Relaxed point defects in SiGe (P-3m1)

Each is one defect in a periodic cell, named by the atoms that it adds and removes. Nearby atoms may have rearranged, and its site needn't be the most stable one. Unless it was free, the lattice is the bulk crystal's, which may come from another functional.

One Si vacancy (Ge24Si23, charge +1, atomic moments summing to 0.5 μB), loosely relaxed in r2SCAN:
47
Lattice="7.8168 0 -6.4627 -3.9084 6.7696 -6.4627 3.9084 6.7696 6.4627" pbc="T T T"
Ge 5.52 8.189 -9.302
Ge 3.907 4.512 -9.225
Ge 2.151 8.018 -9.219
Si 3.908 4.504 -6.802
Si 1.991 7.909 -6.781
Si 5.801 7.943 -6.821
Si 5.857 5.659 -6.071
Si 0.027 9.04 -6.059
Si 7.797 9.03 -6.062
Ge 7.839 2.212 -5.966
Si 3.907 2.253 -6.031
Si -1.949 5.635 -6.019
Si 1.962 5.64 -6.045
Si 5.857 12.385 -6.044
Si 3.904 9.032 -5.944
Ge 4.005 2.27 -3.622
Ge 5.951 5.535 -3.64
Ge 1.951 5.662 -3.622
Ge -2.02 5.792 -3.604
Ge 3.909 9.034 -3.554
Ge 7.806 9.021 -3.63
Ge -0.063 9.065 -3.642
Ge 5.904 12.494 -3.628
Ge 7.874 4.082 -2.768
Ge 3.908 4.529 -2.77
Ge 9.763 7.84 -2.755
Ge 1.99 1.12 -2.745
Ge -0.037 4.549 -2.746
Ge 5.891 7.833 -2.73
Ge 1.884 7.911 -2.718
Ge 0.009 11.293 -2.742
Ge 3.919 11.331 -2.707
Si 3.905 4.524 -0.354
Si 2.002 1.106 -0.333
Si 0.001 4.529 -0.309
Si 7.817 4.469 -0.342
Si 1.938 7.901 -0.314
Si 5.869 7.883 -0.322
Si 9.737 7.866 -0.318
Si 0.005 11.29 -0.33
Si 3.91 11.285 -0.304
Si 1.961 5.642 0.426
Si 5.871 5.621 0.397
Si 3.912 9.018 0.42
Ge 1.928 5.56 2.839
Ge 5.881 5.639 2.806
Ge 3.917 9.026 2.833
